Relaxed structures: F-43m LiZnN(110) on P42/mnm GeO2(100)

3 cells of LiZnN(110) on 4 of GeO2(100), with [1-1-2] along [001]; the film is strained by +4.5% and −3.4% in the plane and −0.2% along its normal. The learned potential PET-MAD placed the film on the substrate, for up to three pairs of terminations. DFT then relaxed up to 6 Å on each side of the interface, with the rest of the substrate held and the rest of the film rigid, and the same atoms of each slab alone.

The interface (32 Ge, 39 Li, 39 N, 64 O and 39 Zn atoms), relaxed in r2SCAN+rVV10:
213
Lattice="5.7505 0 0 0 8.7991 0 0 0 56" pbc="T T F"
O 2.874 1.603 7.291
O 5.75 1.603 7.291
O 2.874 6.002 7.291
O 5.75 6.002 7.291
Ge 1.437 2.125 8.263
Ge 4.312 2.125 8.263
Ge 1.437 6.524 8.263
Ge 4.312 6.524 8.263
O 0 3.203 9.033
O 2.875 3.203 9.033
O 0 7.603 9.033
O 2.875 7.603 9.033
O 1.438 0.923 9.647
O 4.313 0.923 9.647
O 1.438 5.323 9.647
O 4.313 5.323 9.647
Ge 0 0.002 10.461
Ge 2.875 0.002 10.461
Ge 0 4.402 10.461
Ge 2.875 4.402 10.461
O 1.438 3.545 11.306
O 4.313 3.545 11.306
O 1.438 7.944 11.306
O 4.313 7.944 11.306
O 0 1.345 11.813
O 2.875 1.345 11.813
O 0 5.744 11.813
O 2.875 5.744 11.813
Ge 1.438 2.2 12.664
Ge 4.313 2.2 12.664
Ge 1.438 6.599 12.664
Ge 4.313 6.599 12.664
O 0 3.055 13.52
O 2.875 3.055 13.52
O 0 7.455 13.52
O 2.875 7.455 13.52
O 1.438 0.856 14.008
O 4.313 0.856 14.008
O 1.438 5.255 14.008
O 4.313 5.255 14.008
Ge 0 0 14.864
Ge 2.875 0 14.864
Ge 0 4.4 14.864
Ge 2.875 4.4 14.864
O 1.438 3.544 15.72
O 4.313 3.544 15.72
O 1.438 7.943 15.72
O 4.313 7.943 15.72
O 0 1.344 16.208
O 2.875 1.344 16.208
O 0 5.744 16.208
O 2.875 5.744 16.208
Ge 1.438 2.2 17.064
Ge 4.313 2.2 17.064
Ge 1.438 6.599 17.064
Ge 4.313 6.599 17.064
O 0 3.055 17.919
O 2.875 3.055 17.919
O 0 7.455 17.919
O 2.875 7.455 17.919
O 1.438 0.856 18.408
O 4.313 0.856 18.408
O 1.438 5.255 18.408
O 4.313 5.255 18.408
Ge 0 0 19.264
Ge 2.875 0 19.264
Ge 0 4.4 19.264
Ge 2.875 4.4 19.264
O 1.439 3.543 20.13
O 4.313 3.542 20.128
O 1.438 7.947 20.12
O 4.314 7.948 20.124
O 0.003 1.335 20.649
O 2.878 5.741 20.633
O 5.75 5.74 20.635
O 2.875 1.334 20.652
Ge 1.439 2.203 21.481
Ge 4.315 2.207 21.474
Ge 1.438 6.613 21.456
Ge 4.315 6.609 21.466
O 0.003 3.117 22.319
O 2.877 3.116 22.329
O 0.003 7.524 22.31
O 2.876 7.524 22.296
O 1.437 0.997 22.949
O 4.318 1.01 22.929
O 1.442 5.418 22.896
O 4.313 5.402 22.914
Ge 2.892 8.748 23.65
Ge 2.87 4.35 23.678
Ge 0.014 4.363 23.65
Ge 5.74 8.725 23.695
O 4.332 3.84 24.691
O 1.428 3.87 24.7
O 1.462 8.172 24.68
O 4.294 8.166 24.671
Li 1.786 7.116 26.18
Li 4.393 3.871 26.567
Li 1.157 0.617 27.708
N 3.068 4.033 27.925
N 1.08 7.044 27.914
N 5.002 1.07 27.98
Zn 3.424 2.135 28.117
Zn 1.49 5.117 28.058
Zn 5.065 7.902 28.079
Zn 4.13 4.932 29.327
Zn 0.205 2.088 29.444
Zn 2.197 7.749 29.427
N 2.151 1.25 29.527
Li 2.15 3.45 29.642
N 0.282 4.22 29.594
N 4.084 7.08 29.634
Li 4.048 0.48 29.705
Li 0.221 6.356 29.674
Li 1.209 0.513 31.185
Li 5.027 3.496 31.242
Li 3.148 6.339 31.241
N 5.035 1.242 31.308
Zn 3.118 2.001 31.306
N 3.122 4.154 31.314
Zn 1.22 4.913 31.314
N 1.218 7.098 31.3
Zn 5.052 7.845 31.326
Li 4.074 0.506 32.993
N 2.161 1.224 32.992
Zn 0.235 1.966 32.992
Li 2.157 3.44 32.993
N 0.244 4.157 32.992
Zn 4.069 4.899 32.992
Li 0.24 6.373 32.993
N 4.078 7.09 32.992
Zn 2.152 7.832 32.992
Li 1.198 0.506 34.707
N 5.036 1.224 34.705
Zn 3.11 1.966 34.706
Li 5.032 3.44 34.707
N 3.119 4.157 34.705
Zn 1.193 4.899 34.706
Li 3.115 6.373 34.707
N 1.202 7.09 34.705
Zn 5.027 7.832 34.706
Li 4.074 0.506 36.421
N 2.161 1.224 36.419
Zn 0.235 1.966 36.42
Li 2.157 3.44 36.421
N 0.244 4.157 36.419
Zn 4.069 4.899 36.42
Li 0.24 6.373 36.421
N 4.078 7.09 36.419
Zn 2.152 7.832 36.42
Li 1.198 0.506 38.135
N 5.036 1.224 38.133
Zn 3.11 1.966 38.134
Li 5.032 3.44 38.135
N 3.119 4.157 38.133
Zn 1.193 4.899 38.134
Li 3.115 6.373 38.135
N 1.202 7.09 38.133
Zn 5.027 7.832 38.134
Li 4.074 0.506 39.849
N 2.161 1.224 39.847
Zn 0.235 1.966 39.848
Li 2.157 3.44 39.849
N 0.244 4.157 39.847
Zn 4.069 4.899 39.848
Li 0.24 6.373 39.849
N 4.078 7.09 39.847
Zn 2.152 7.832 39.848
Li 1.198 0.506 41.562
N 5.036 1.224 41.561
Zn 3.11 1.966 41.562
Li 5.032 3.44 41.562
N 3.119 4.157 41.561
Zn 1.193 4.899 41.562
Li 3.115 6.373 41.562
N 1.202 7.09 41.561
Zn 5.027 7.832 41.562
Li 4.074 0.506 43.276
N 2.161 1.224 43.275
Zn 0.235 1.966 43.276
Li 2.157 3.44 43.276
N 0.244 4.157 43.275
Zn 4.069 4.899 43.276
Li 0.24 6.373 43.276
N 4.078 7.09 43.275
Zn 2.152 7.832 43.276
Li 1.206 0.515 44.994
N 5.038 1.22 44.965
Zn 3.125 1.976 44.96
Li 5.039 3.448 44.994
N 3.121 4.153 44.965
Zn 1.208 4.909 44.96
Li 3.122 6.381 44.994
N 1.204 7.086 44.965
Zn 5.042 7.842 44.96
Li 4.032 0.476 46.614
Li 2.115 3.409 46.614
Li 0.198 6.343 46.614
N 2.156 1.226 46.725
Zn 0.22 1.952 46.738
N 0.239 4.159 46.725
Zn 4.054 4.885 46.738
N 4.073 7.092 46.725
Zn 2.137 7.818 46.738
Zn 3.329 2.114 48.175
Zn 1.412 5.047 48.175
Zn 5.246 7.98 48.175
N 5.041 1.162 48.332
N 3.124 4.095 48.332
N 1.207 7.028 48.332
Li 1.232 0.587 48.674
Li 5.066 3.52 48.674
Li 3.149 6.453 48.674

The strained slab of F-43m LiZnN(110) alone (39 Li, 39 N and 39 Zn atoms), relaxed in r2SCAN+rVV10:
117
Lattice="5.7505 0 0 0 8.7991 0 0 0 34.56" pbc="T T F"
Li 1.209 0.618 6.712
Li 5.043 3.551 6.712
Li 3.127 6.482 6.714
N 5.025 1.166 7.073
N 3.108 4.099 7.073
N 1.191 7.032 7.073
Zn 3.322 2.119 7.248
Zn 1.405 5.052 7.247
Zn 5.239 7.986 7.247
N 2.142 1.233 8.688
Zn 0.206 1.967 8.666
N 0.225 4.166 8.688
Zn 4.04 4.899 8.666
N 4.058 7.099 8.688
Zn 2.123 7.833 8.666
Li 4.017 0.479 8.794
Li 2.1 3.412 8.794
Li 0.183 6.345 8.794
Li 1.192 0.525 10.404
N 5.021 1.226 10.445
Li 5.026 3.458 10.404
N 3.104 4.159 10.445
Li 3.108 6.392 10.403
N 1.188 7.093 10.445
Zn 3.111 1.985 10.456
Zn 1.194 4.918 10.456
Zn 5.028 7.851 10.456
Li 4.056 0.513 12.136
N 2.143 1.231 12.135
Zn 0.217 1.973 12.135
Li 2.139 3.446 12.136
N 0.226 4.164 12.135
Zn 4.051 4.906 12.135
Li 0.222 6.38 12.136
N 4.06 7.097 12.135
Zn 2.134 7.839 12.135
N 5.018 1.231 13.849
Zn 3.093 1.973 13.849
N 3.101 4.164 13.849
Zn 1.176 4.906 13.849
N 1.185 7.097 13.849
Zn 5.01 7.839 13.849
Li 1.181 0.513 13.85
Li 5.014 3.446 13.85
Li 3.098 6.38 13.85
Li 4.056 0.513 15.564
N 2.143 1.231 15.563
Zn 0.217 1.973 15.563
Li 2.139 3.446 15.564
N 0.226 4.164 15.563
Zn 4.051 4.906 15.563
Li 0.222 6.38 15.564
N 4.06 7.097 15.563
Zn 2.134 7.839 15.563
Li 1.181 0.513 17.278
N 5.018 1.231 17.277
Zn 3.093 1.973 17.277
Li 5.014 3.446 17.278
N 3.101 4.164 17.277
Zn 1.176 4.906 17.277
Li 3.098 6.38 17.278
N 1.185 7.097 17.277
Zn 5.01 7.839 17.277
Li 4.056 0.513 18.992
N 2.143 1.231 18.991
Zn 0.217 1.973 18.991
Li 2.139 3.446 18.992
N 0.226 4.164 18.991
Zn 4.051 4.906 18.991
Li 0.222 6.38 18.992
N 4.06 7.097 18.991
Zn 2.134 7.839 18.991
Li 1.181 0.513 20.706
N 5.018 1.231 20.705
Zn 3.093 1.973 20.705
Li 5.014 3.446 20.706
N 3.101 4.164 20.705
Zn 1.176 4.906 20.705
Li 3.098 6.38 20.706
N 1.185 7.097 20.705
Zn 5.01 7.839 20.705
Li 4.056 0.513 22.42
N 2.143 1.231 22.419
Zn 0.217 1.973 22.419
Li 2.139 3.446 22.42
N 0.226 4.164 22.419
Zn 4.051 4.906 22.419
Li 0.222 6.38 22.42
N 4.06 7.097 22.419
Zn 2.134 7.839 22.419
Li 1.188 0.522 24.137
N 5.02 1.227 24.108
Zn 3.107 1.983 24.104
Li 5.022 3.455 24.137
N 3.103 4.16 24.108
Zn 1.19 4.916 24.104
Li 3.105 6.388 24.137
N 1.186 7.093 24.108
Zn 5.024 7.849 24.104
Li 4.014 0.483 25.758
Li 2.098 3.416 25.758
Li 0.181 6.349 25.758
N 2.139 1.233 25.868
Zn 0.202 1.958 25.882
N 0.222 4.166 25.868
Zn 4.036 4.891 25.882
N 4.055 7.099 25.868
Zn 2.119 7.824 25.882
Zn 3.311 2.121 27.319
Zn 1.395 5.054 27.319
Zn 5.228 7.987 27.319
N 5.023 1.169 27.476
N 3.106 4.102 27.476
N 1.19 7.035 27.476
Li 1.214 0.594 27.818
Li 5.048 3.527 27.818
Li 3.131 6.46 27.818
